Relaxed surfaces of InHfAgS4 (Imma)

Miller indices refer to the conventional cell with roughly a = 7.6 Å, b = 7.6 Å, c = 10.8 Å. A slab's termination, or an adsorbate's site, needn't be the most stable one. Unless it was free, the lattice is the bulk crystal's, which may come from another functional.

A (011) slab with CO added as an adsorbate (8 Ag, 1 C, 8 Hf, 8 In, 1 O and 32 S atoms), relaxed in r2SCAN+rVV10 with the first 29 atoms held:
58
Lattice="7.6454 0 0 0.3699 13.0216 0 0 0 27.4722" pbc="T T F"
In 7.927 12.987 6.686
S 2.311 5.566 7.717
S 7.534 2.145 7.812
S 2.149 11.874 7.821
S 6.05 11.9 7.835
S 3.891 2.176 7.854
S 5.86 5.315 7.945
S 0.328 8.716 7.886
S 4.042 8.649 7.964
Ag 0.383 4.504 8.891
Hf 3.946 4.411 9.155
Hf 2.189 7.554 9.164
Ag 4.071 10.806 9.208
In 1.921 1.098 9.25
Hf 5.6 1.112 9.329
In 5.881 7.493 9.251
Hf 7.898 10.675 9.366
S 7.916 12.968 10.578
S 2.081 3.176 10.731
S 3.807 0.01 10.753
S 5.581 3.106 10.84
S 3.803 6.378 10.755
S 7.816 6.66 10.769
S 1.971 9.643 10.886
S 6.101 9.706 10.853
Ag 7.659 4.312 11.738
Ag 4.035 10.724 11.984
In 3.725 2.154 12.464
In 7.783 8.548 12.508
Ag 7.581 0.089 13.069
Ag 4.108 6.449 13.192
S 5.369 0.885 14.01
S 7.789 10.722 13.991
S 1.925 1.139 14.178
S 3.751 4.104 14.224
S 1.964 7.592 14.183
S 6.074 7.65 14.199
S 7.664 4.409 14.294
S 4.086 10.726 14.395
In 5.658 2.952 15.416
In 1.964 9.814 15.499
Hf 6.12 9.811 15.648
Hf 0.239 6.5 15.745
Hf 3.991 12.99 15.768
Hf 1.723 3.162 15.87
Ag 3.66 6.233 15.971
Ag 0.214 0.15 16.811
S 5.992 11.945 16.963
S 3.606 2.042 17.113
S 0.251 8.711 17.067
S 7.353 2.482 17.154
S 1.754 5.259 17.22
S 4.408 8.608 17.204
S 2.435 11.654 17.207
S 5.855 5.895 17.311
C 5.386 7.392 18.196
In 4.482 10.782 19.103
O 5.619 7.591 19.343

A (011) slab with CO added as an adsorbate (8 Ag, 1 C, 8 Hf, 8 In, 1 O and 32 S atoms), relaxed in r2SCAN+rVV10 with the first 29 atoms held:
58
Lattice="7.6454 0 0 0.3699 13.0216 0 0 0 27.4722" pbc="T T F"
In 7.927 12.987 6.686
S 2.311 5.566 7.717
S 7.534 2.145 7.812
S 2.149 11.874 7.821
S 6.05 11.9 7.835
S 3.891 2.176 7.854
S 5.86 5.315 7.945
S 0.328 8.716 7.886
S 4.042 8.649 7.964
Ag 0.383 4.504 8.891
Hf 3.946 4.411 9.155
Hf 2.189 7.554 9.164
Ag 4.071 10.806 9.208
In 1.921 1.098 9.25
Hf 5.6 1.112 9.329
In 5.881 7.493 9.251
Hf 7.898 10.675 9.366
S 7.916 12.968 10.578
S 2.081 3.176 10.731
S 3.807 0.01 10.753
S 5.581 3.106 10.84
S 3.803 6.378 10.755
S 7.816 6.66 10.769
S 1.971 9.643 10.886
S 6.101 9.706 10.853
Ag 7.659 4.312 11.738
Ag 4.035 10.724 11.984
In 3.725 2.154 12.464
In 7.783 8.548 12.508
Ag 7.805 12.953 12.99
Ag 3.823 6.365 13.235
S 5.387 0.986 14.117
S 1.86 1.056 14.078
S 5.907 7.567 14.122
S 3.665 4.02 14.216
S 7.676 4.297 14.226
S 1.76 7.501 14.242
S 7.692 10.659 14.188
S 3.928 10.729 14.397
Hf 3.581 0.017 15.572
Hf 5.897 9.559 15.599
In 5.591 3.202 15.737
In 1.91 9.575 15.713
Hf 1.626 3.121 15.828
Hf 7.54 6.268 15.823
Ag 7.867 13.002 15.763
Ag 3.456 6.151 16.086
S 5.63 5.38 17.043
S 3.495 1.947 17.096
S 7.42 2.086 17.073
S 7.591 8.516 17.116
S 5.858 11.831 17.066
S 3.977 8.544 17.18
S 2.08 11.815 17.159
S 1.532 5.128 17.262
In 3.993 10.735 18.168
C 4.235 11.548 20.447
O 4.421 12.312 21.248

A (011) slab with CO added as an adsorbate (8 Ag, 1 C, 8 Hf, 8 In, 1 O and 32 S atoms), relaxed in r2SCAN+rVV10 with the first 29 atoms held:
58
Lattice="7.6454 0 0 0.3699 13.0216 0 0 0 27.4722" pbc="T T F"
In 7.927 12.987 6.686
S 2.311 5.566 7.717
S 7.534 2.145 7.812
S 2.149 11.874 7.821
S 6.05 11.9 7.835
S 3.891 2.176 7.854
S 5.86 5.315 7.945
S 0.328 8.716 7.886
S 4.042 8.649 7.964
Ag 0.383 4.504 8.891
Hf 3.946 4.411 9.155
Hf 2.189 7.554 9.164
Ag 4.071 10.806 9.208
In 1.921 1.098 9.25
Hf 5.6 1.112 9.329
In 5.881 7.493 9.251
Hf 7.898 10.675 9.366
S 7.916 12.968 10.578
S 2.081 3.176 10.731
S 3.807 0.01 10.753
S 5.581 3.106 10.84
S 3.803 6.378 10.755
S 7.816 6.66 10.769
S 1.971 9.643 10.886
S 6.101 9.706 10.853
Ag 7.659 4.312 11.738
Ag 4.035 10.724 11.984
In 3.725 2.154 12.464
In 7.783 8.548 12.508
Ag 7.987 12.829 13.11
Ag 4.189 6.269 13.176
S 5.397 0.798 13.961
S 2.09 7.541 14.049
S 1.935 1.079 14.139
S 7.819 10.524 14.157
S 3.813 4.054 14.295
S 7.713 4.307 14.267
S 6.101 7.455 14.255
S 4.107 10.702 14.347
In 5.747 2.825 15.34
Hf 0.494 6.499 15.506
In 2.103 9.651 15.698
Hf 4.006 12.878 15.725
Hf 5.944 9.603 15.765
Hf 1.765 3.047 15.857
Ag 3.874 6.291 16.114
Ag 0.039 0.078 16.75
S 5.929 11.786 17.013
S 3.646 1.947 17.081
S 1.83 5.21 17.118
S 7.799 8.438 17.075
S 4.091 8.62 17.107
S 7.376 2.436 17.157
S 2.34 11.71 17.179
S 5.825 5.247 18.042
C 5.818 6.491 19.001
In 4.248 10.686 19.041
O 5.83 7.367 19.749

A (011) slab (8 Ag, 8 Hf, 8 In and 32 S atoms), relaxed in r2SCAN+rVV10 with the first 29 atoms held:
56
Lattice="7.6454 0 0 0.3699 13.0216 0 0 0 27.4722" pbc="T T F"
In 7.927 12.987 6.686
S 2.311 5.566 7.717
S 7.534 2.145 7.812
S 2.149 11.874 7.821
S 6.05 11.9 7.835
S 3.891 2.176 7.854
S 5.86 5.315 7.945
S 0.328 8.716 7.886
S 4.042 8.649 7.964
Ag 0.383 4.504 8.891
Hf 3.946 4.411 9.155
Hf 2.189 7.554 9.164
Ag 4.071 10.806 9.208
In 1.921 1.098 9.25
Hf 5.6 1.112 9.329
In 5.881 7.493 9.251
Hf 7.898 10.675 9.366
S 7.916 12.968 10.578
S 2.081 3.176 10.731
S 3.807 0.01 10.753
S 5.581 3.106 10.84
S 3.803 6.378 10.755
S 7.816 6.66 10.769
S 1.971 9.643 10.886
S 6.101 9.706 10.853
Ag 7.659 4.312 11.738
Ag 4.035 10.724 11.984
In 3.725 2.154 12.464
In 7.783 8.548 12.508
Ag 7.851 13.014 12.99
Ag 3.851 6.401 13.236
S 5.409 1.003 14.12
S 1.895 1.064 14.093
S 5.929 7.603 14.135
S 3.695 4.049 14.199
S 7.708 4.335 14.217
S 1.783 7.533 14.242
S 7.706 10.697 14.214
S 3.968 10.766 14.393
Hf 3.616 0.035 15.613
Hf 5.913 9.603 15.642
In 5.633 3.216 15.715
In 1.948 9.615 15.718
Hf 1.683 3.157 15.805
Hf 7.562 6.299 15.825
Ag 7.801 12.921 15.771
Ag 3.481 6.203 16.088
S 7.472 2.062 17.007
S 5.649 5.39 17.031
S 3.541 1.996 17.087
S 7.622 8.536 17.118
S 5.831 11.825 17.143
S 3.979 8.566 17.154
S 2.088 11.858 17.153
S 1.553 5.143 17.257
In 3.95 10.74 18.293

A (011) slab (8 Ag, 8 Hf, 8 In and 32 S atoms), relaxed in HSE06+D4 with the first 29 atoms held:
56
Lattice="7.6454 0 0 0.3699 13.0216 0 0 0 27.4722" pbc="T T F"
In 7.927 12.987 6.686
S 2.311 5.566 7.717
S 7.534 2.145 7.812
S 2.149 11.874 7.821
S 6.05 11.9 7.835
S 3.891 2.176 7.854
S 5.86 5.315 7.945
S 0.328 8.716 7.886
S 4.042 8.649 7.964
Ag 0.383 4.504 8.891
Hf 3.946 4.411 9.155
Hf 2.189 7.554 9.164
Ag 4.071 10.806 9.208
In 1.921 1.098 9.25
Hf 5.6 1.112 9.329
In 5.881 7.493 9.251
Hf 7.898 10.675 9.366
S 7.916 12.968 10.578
S 2.081 3.176 10.731
S 3.807 0.01 10.753
S 5.581 3.106 10.84
S 3.803 6.378 10.755
S 7.816 6.66 10.769
S 1.971 9.643 10.886
S 6.101 9.706 10.853
Ag 7.659 4.312 11.738
Ag 4.035 10.724 11.984
In 3.725 2.154 12.464
In 7.783 8.548 12.508
Ag 7.835 12.989 12.984
Ag 3.851 6.347 13.217
S 5.402 0.998 14.096
S 1.883 1.058 14.067
S 5.94 7.566 14.107
S 3.692 4.009 14.212
S 7.726 4.308 14.208
S 1.78 7.514 14.215
S 7.718 10.673 14.166
S 3.967 10.732 14.391
Hf 3.613 0.038 15.557
Hf 5.947 9.56 15.573
In 5.633 3.221 15.7
In 1.95 9.582 15.654
Hf 1.654 3.119 15.814
Hf 7.585 6.275 15.794
Ag 7.823 12.976 15.787
Ag 3.436 6.141 16.095
S 7.43 2.09 17.027
S 5.64 5.405 16.97
S 3.522 1.951 17.071
S 4.019 8.525 17.134
S 7.648 8.529 17.071
S 2.105 11.812 17.105
S 5.843 11.814 17.081
S 1.519 5.109 17.262
In 3.976 10.708 18.114

A (011) slab with CO added as an adsorbate (8 Ag, 1 C, 8 Hf, 8 In, 1 O and 32 S atoms), relaxed in HSE06+D4 with the first 29 atoms held:
58
Lattice="7.6454 0 0 0.3699 13.0216 0 0 0 27.4722" pbc="T T F"
In 7.927 12.987 6.686
S 2.311 5.566 7.717
S 7.534 2.145 7.812
S 2.149 11.874 7.821
S 6.05 11.9 7.835
S 3.891 2.176 7.854
S 5.86 5.315 7.945
S 0.328 8.716 7.886
S 4.042 8.649 7.964
Ag 0.383 4.504 8.891
Hf 3.946 4.411 9.155
Hf 2.189 7.554 9.164
Ag 4.071 10.806 9.208
In 1.921 1.098 9.25
Hf 5.6 1.112 9.329
In 5.881 7.493 9.251
Hf 7.898 10.675 9.366
S 7.916 12.968 10.578
S 2.081 3.176 10.731
S 3.807 0.01 10.753
S 5.581 3.106 10.84
S 3.803 6.378 10.755
S 7.816 6.66 10.769
S 1.971 9.643 10.886
S 6.101 9.706 10.853
Ag 7.659 4.312 11.738
Ag 4.035 10.724 11.984
In 3.725 2.154 12.464
In 7.783 8.548 12.508
Ag 7.584 0.083 13.065
Ag 4.097 6.454 13.183
S 5.36 0.885 13.988
S 7.78 10.711 13.962
S 1.932 1.155 14.15
S 3.769 4.099 14.216
S 1.962 7.609 14.176
S 6.081 7.647 14.182
S 7.666 4.418 14.283
S 4.069 10.717 14.391
In 5.66 2.937 15.384
In 1.943 9.826 15.467
Hf 6.113 9.806 15.618
Hf 0.242 6.51 15.722
Hf 3.98 12.993 15.735
Hf 1.726 3.172 15.841
Ag 3.673 6.188 15.998
Ag 0.172 0.144 16.872
S 5.973 11.938 16.92
S 0.252 8.725 17.036
S 3.601 2.036 17.082
S 7.346 2.497 17.115
S 1.733 5.254 17.204
S 4.414 8.6 17.169
S 2.421 11.658 17.161
S 5.876 5.925 17.305
C 5.401 7.423 18.162
In 4.459 10.791 19.097
O 5.628 7.637 19.304
